Relaxed structures: Na2LiRhH6

One point defect at a time was put into Na2LiRhH6: Li vacancy; Li-on-Na antisite; Li interstitial. The perfect cell has 60 atoms. Its lattice was held, and the atoms relaxed.

Na2LiRhH6 (P-3m1), relaxed in r2SCAN+D3(BJ)-ATM:
{"group": "P-3m1", "cell": {"a": 5.128, "c": 4.907}, "sites": [["H", "6i", 0.1504, 0.3007, 0.7004], ["Li", "1a", 0, 0, 0], ["Na", "2d", "1/3", "2/3", 0.3471], ["Rh", "1b", 0, 0, 0.5]]}

A neutral Li vacancy in Na2LiRhH6 (P-3m1), 60-atom cell, relaxed in r2SCAN:
{"group": "P-31m", "cell": {"a": 8.982, "c": 9.912}, "sites": [["H", "6k", 0, 0.1382, 0.8518], ["H", "6k", 0, 0.1533, 0.3529], ["H", "12l", 0.183, 0.52, 0.3481], ["H", "12l", 0.1836, 0.5192, 0.8509], ["Li", "1b", 0, 0, 0.5], ["Li", "2c", "1/3", "2/3", 0], ["Li", "2d", "1/3", "2/3", 0.5], ["Na", "6k", 0, 0.3251, 0.169], ["Na", "6k", 0, 0.332, 0.6776], ["Rh", "2e", 0, 0, 0.2561], ["Rh", "4h", "1/3", "2/3", 0.2489]]}

A neutral Li vacancy in Na2LiRhH6 (P-3m1), 60-atom cell, relaxed in PBEsol:
{"group": "P-31m", "cell": {"a": 8.952, "c": 9.909}, "sites": [["H", "6k", 0, 0.1372, 0.854], ["H", "6k", 0, 0.1535, 0.3532], ["H", "12l", 0.1823, 0.5194, 0.3483], ["H", "12l", 0.1824, 0.5192, 0.8509], ["Li", "1b", 0, 0, 0.5], ["Li", "2c", "1/3", "2/3", 0], ["Li", "2d", "1/3", "2/3", 0.5], ["Na", "6k", 0, 0.3251, 0.1684], ["Na", "6k", 0, 0.3309, 0.6764], ["Rh", "2e", 0, 0, 0.2558], ["Rh", "4h", "1/3", "2/3", 0.2489]]}

A neutral Li vacancy in Na2LiRhH6 (P-3m1), 60-atom cell, relaxed in r2SCAN+D3(BJ)-ATM:
{"group": "P-31m", "cell": {"a": 8.882, "c": 9.815}, "sites": [["H", "6k", 0, 0.1399, 0.8543], ["H", "6k", 0, 0.1545, 0.3528], ["H", "12l", 0.1815, 0.5183, 0.3488], ["H", "12l", 0.1817, 0.5177, 0.8519], ["Li", "1b", 0, 0, 0.5], ["Li", "2c", "1/3", "2/3", 0], ["Li", "2d", "1/3", "2/3", 0.5], ["Na", "6k", 0, 0.3249, 0.1644], ["Na", "6k", 0, 0.3315, 0.6747], ["Rh", "2e", 0, 0, 0.2545], ["Rh", "4h", "1/3", "2/3", 0.2487]]}

A neutral Li-on-Na antisite in Na2LiRhH6 (P-3m1), 60-atom cell, relaxed in r2SCAN:
{"group": "P31m", "cell": {"a": 8.982, "c": 9.912}, "sites": [["H", "3c", 0, 0.5177, 0.6501], ["H", "3c", 0, 0.526, 0.1506], ["H", "3c", 0, 0.8172, 0.8459], ["H", "3c", 0, 0.8235, 0.3491], ["H", "6d", 0.1479, 0.823, 0.1506], ["H", "6d", 0.1483, 0.6684, 0.8496], ["H", "6d", 0.1489, 0.8151, 0.6493], ["H", "6d", 0.1497, 0.6741, 0.3481], ["Li", "1a", 0, 0, 0.2202], ["Li", "3c", 0, 0.6683, 0.4995], ["Li", "3c", 0, 0.6772, 0.9992], ["Na", "1a", 0, 0, 0.6749], ["Na", "2b", "1/3", "2/3", 0.1756], ["Na", "2b", "1/3", "2/3", 0.678], ["Na", "3c", 0, 0.3337, 0.8222], ["Na", "3c", 0, 0.3377, 0.3224], ["Rh", "3c", 0, 0.6673, 0.749], ["Rh", "3c", 0, 0.6746, 0.2494]]}

A neutral Li-on-Na antisite in Na2LiRhH6 (P-3m1), 60-atom cell, relaxed in PBEsol:
{"group": "P31m", "cell": {"a": 8.952, "c": 9.909}, "sites": [["H", "3c", 0, 0.5172, 0.65], ["H", "3c", 0, 0.5267, 0.1502], ["H", "3c", 0, 0.8181, 0.8457], ["H", "3c", 0, 0.8248, 0.3498], ["H", "6d", 0.148, 0.8259, 0.151], ["H", "6d", 0.1488, 0.6684, 0.8497], ["H", "6d", 0.1497, 0.8158, 0.6493], ["H", "6d", 0.1504, 0.6745, 0.3479], ["Li", "1a", 0, 0, 0.2176], ["Li", "3c", 0, 0.6686, 0.4995], ["Li", "3c", 0, 0.678, 0.9992], ["Na", "1a", 0, 0, 0.6729], ["Na", "2b", "1/3", "2/3", 0.1744], ["Na", "2b", "1/3", "2/3", 0.6764], ["Na", "3c", 0, 0.3338, 0.8234], ["Na", "3c", 0, 0.3382, 0.324], ["Rh", "3c", 0, 0.6673, 0.7489], ["Rh", "3c", 0, 0.6757, 0.2495]]}

A neutral Li-on-Na antisite in Na2LiRhH6 (P-3m1), 60-atom cell, relaxed in r2SCAN+D3(BJ)-ATM:
{"group": "P31m", "cell": {"a": 8.882, "c": 9.815}, "sites": [["H", "3c", 0, 0.1752, 0.6495], ["H", "3c", 0, 0.1811, 0.1536], ["H", "3c", 0, 0.4752, 0.8506], ["H", "3c", 0, 0.4839, 0.3509], ["H", "6d", 0.1494, 0.324, 0.8498], ["H", "6d", 0.1499, 0.4814, 0.1496], ["H", "6d", 0.1506, 0.3338, 0.3517], ["H", "6d", 0.1513, 0.4776, 0.6512], ["Li", "1a", 0, 0, 0.7825], ["Li", "3c", 0, 0.3222, 0.0008], ["Li", "3c", 0, 0.3318, 0.5005], ["Na", "1a", 0, 0, 0.3292], ["Na", "2b", "1/3", "2/3", 0.3262], ["Na", "2b", "1/3", "2/3", 0.8283], ["Na", "3c", 0, 0.6616, 0.6734], ["Na", "3c", 0, 0.6662, 0.1741], ["Rh", "3c", 0, 0.3252, 0.7506], ["Rh", "3c", 0, 0.3327, 0.2511]]}

A neutral Li interstitial in Na2LiRhH6 (P-3m1), 60-atom cell, relaxed in r2SCAN:
61
Lattice="7.7785 4.4909 0 7.7785 -4.4909 0 0 0 -9.9116" pbc="T T T"
Li 10.336 -0.014 -9.832
Li 15.504 0.017 -9.832
Na 2.728 -1.392 -9.666
H 5.082 -1.37 -8.536
H 3.924 0.635 -8.536
H 10.191 -1.222 -8.353
H 14.385 0.496 -8.353
H 6.254 0.644 -8.44
H 8.901 -3.764 -8.339
H 11.538 0.649 -8.339
H 9.286 0.937 -8.311
H 8.024 3.123 -8.311
Na 7.744 -1.507 -8.138
Na 12.915 -1.481 -8.138
Rh 5.054 -0.049 -7.521
Rh 10.336 0.089 -7.345
Rh 7.814 4.457 -7.345
Li 10.152 2.894 -7.041
Na 10.34 -2.938 -6.685
Na 12.973 1.483 -6.685
Na 7.595 1.418 -6.635
H 3.91 -0.709 -6.493
H 6.198 -0.719 -6.515
H 5.046 1.277 -6.515
H 7.636 -3.167 -6.392
H 11.423 -0.745 -6.392
H 9.115 -0.511 -6.375
H 6.684 3.699 -6.375
H 1.205 -0.499 -6.236
H 10.518 1.334 -6.236
Li 5.08 -0.034 -5.006
Li 7.759 -4.475 -4.861
Li 10.352 0.016 -4.861
H 6.297 0.668 -3.551
H 5.15 -1.33 -3.498
H 3.993 0.675 -3.498
H 6.636 -3.831 -3.388
H 8.932 -3.792 -3.384
H 10.348 -1.278 -3.388
H 9.231 0.729 -3.387
H 11.53 0.69 -3.384
H 7.816 3.18 -3.387
Na 2.572 -1.482 -3.261
Na 7.788 -1.485 -3.183
Na 12.956 -1.454 -3.183
Rh 5.168 0.017 -2.525
Rh 7.79 -4.474 -2.388
Rh 10.368 0.042 -2.388
Na 7.739 1.501 -1.773
Na 5.221 -2.979 -1.748
Na 10.378 -2.93 -1.748
H 4.024 -0.644 -1.493
H 6.35 -0.634 -1.55
H 5.196 1.366 -1.55
H 7.754 -3.131 -1.404
H 11.513 -0.66 -1.404
H 1.187 -0.635 -1.378
H 9.193 -0.624 -1.414
H 10.392 1.386 -1.378
H 6.626 3.823 -1.414
Li 5.279 0.081 -0.069

A neutral Li interstitial in Na2LiRhH6 (P-3m1), 60-atom cell, relaxed in PBEsol:
61
Lattice="7.7523 4.4758 0 7.7523 -4.4758 0 0 0 -9.9089" pbc="T T T"
Li 10.295 -0.003 -9.832
Li 15.458 0.006 -9.832
Na 2.735 -1.378 -9.66
H 5.063 -1.372 -8.529
H 3.904 0.635 -8.529
H 10.15 -1.218 -8.357
H 14.334 0.488 -8.357
H 6.236 0.644 -8.424
H 8.882 -3.763 -8.342
H 11.495 0.663 -8.342
H 9.245 0.953 -8.3
H 8.008 3.094 -8.3
Na 7.713 -1.5 -8.153
Na 12.871 -1.482 -8.153
Rh 5.031 -0.052 -7.512
Rh 10.298 0.092 -7.344
Rh 7.79 4.436 -7.344
Li 10.098 2.873 -7.069
Na 10.299 -2.929 -6.669
Na 12.926 1.473 -6.669
Na 7.567 1.412 -6.592
H 3.887 -0.713 -6.485
H 6.176 -0.723 -6.505
H 5.023 1.274 -6.505
H 7.609 -3.151 -6.4
H 11.389 -0.746 -6.4
H 9.082 -0.519 -6.374
H 6.653 3.689 -6.374
H 1.203 -0.488 -6.228
H 10.492 1.327 -6.228
Li 5.052 -0.04 -4.998
Li 7.729 -4.457 -4.862
Li 10.318 0.011 -4.862
H 6.282 0.67 -3.551
H 5.138 -1.33 -3.488
H 3.978 0.679 -3.488
H 6.611 -3.805 -3.391
H 8.91 -3.78 -3.388
H 10.323 -1.283 -3.391
H 9.195 0.722 -3.394
H 11.494 0.695 -3.388
H 7.784 3.167 -3.394
Na 2.565 -1.476 -3.282
Na 7.761 -1.478 -3.198
Na 12.913 -1.451 -3.198
Rh 5.157 0.02 -2.518
Rh 7.764 -4.457 -2.392
Rh 10.335 0.041 -2.392
Na 7.72 1.5 -1.76
Na 5.204 -2.971 -1.728
Na 10.342 -2.919 -1.728
H 4.013 -0.64 -1.491
H 6.342 -0.63 -1.545
H 5.186 1.372 -1.545
H 7.735 -3.116 -1.405
H 11.482 -0.654 -1.405
H 14.348 -0.662 -1.418
H 1.184 -0.64 -1.388
H 9.161 -0.631 -1.418
H 10.351 1.386 -1.388
Li 5.267 0.084 -0.062

A neutral Li interstitial in Na2LiRhH6 (P-3m1), 60-atom cell, relaxed in r2SCAN+D3(BJ)-ATM:
61
Lattice="7.6924 4.4412 0 7.6924 -4.4412 0 0 0 -9.8148" pbc="T T T"
Li 10.222 -0.016 -9.738
Li 15.33 0.018 -9.738
Na 2.683 -1.385 -9.572
H 5.024 -1.369 -8.452
H 3.867 0.635 -8.452
H 6.199 0.645 -8.364
H 8.839 -3.75 -8.268
H 10.115 -1.23 -8.28
H 14.226 0.533 -8.28
H 11.405 0.687 -8.268
H 9.143 0.896 -8.242
H 7.889 3.069 -8.242
Na 7.662 -1.489 -8.099
Na 12.775 -1.463 -8.099
Rh 5.002 -0.046 -7.441
Rh 10.221 0.087 -7.275
Rh 7.726 4.407 -7.275
Li 10.065 2.877 -6.989
Na 10.224 -2.898 -6.575
Na 12.836 1.461 -6.575
Na 7.522 1.409 -6.523
H 3.869 -0.7 -6.398
H 6.152 -0.713 -6.442
H 5 1.284 -6.442
H 7.589 -3.112 -6.323
H 11.333 -0.715 -6.323
H 9.018 -0.548 -6.306
H 6.575 3.682 -6.306
H 1.182 -0.537 -6.162
H 10.359 1.333 -6.162
Li 5.034 -0.028 -4.955
Li 7.668 -4.421 -4.815
Li 10.238 0.009 -4.815
H 5.096 -1.329 -3.475
H 3.938 0.677 -3.475
H 6.243 0.671 -3.524
H 6.547 -3.776 -3.364
H 8.843 -3.745 -3.363
H 10.237 -1.284 -3.364
H 9.112 0.719 -3.366
H 11.412 0.688 -3.363
H 7.72 3.131 -3.366
Na 2.541 -1.467 -3.268
Na 7.7 -1.468 -3.19
Na 12.812 -1.44 -3.19
Rh 5.112 0.017 -2.502
Rh 7.7 -4.424 -2.367
Rh 10.252 0.038 -2.367
Na 5.161 -2.946 -1.699
Na 10.263 -2.9 -1.699
Na 7.652 1.484 -1.722
H 3.967 -0.644 -1.478
H 6.291 -0.636 -1.526
H 5.136 1.365 -1.526
H 7.671 -3.082 -1.383
H 11.4 -0.658 -1.383
H 14.227 -0.665 -1.393
H 1.18 -0.639 -1.363
H 9.079 -0.63 -1.393
H 10.27 1.382 -1.363
Li 5.217 0.078 -0.066
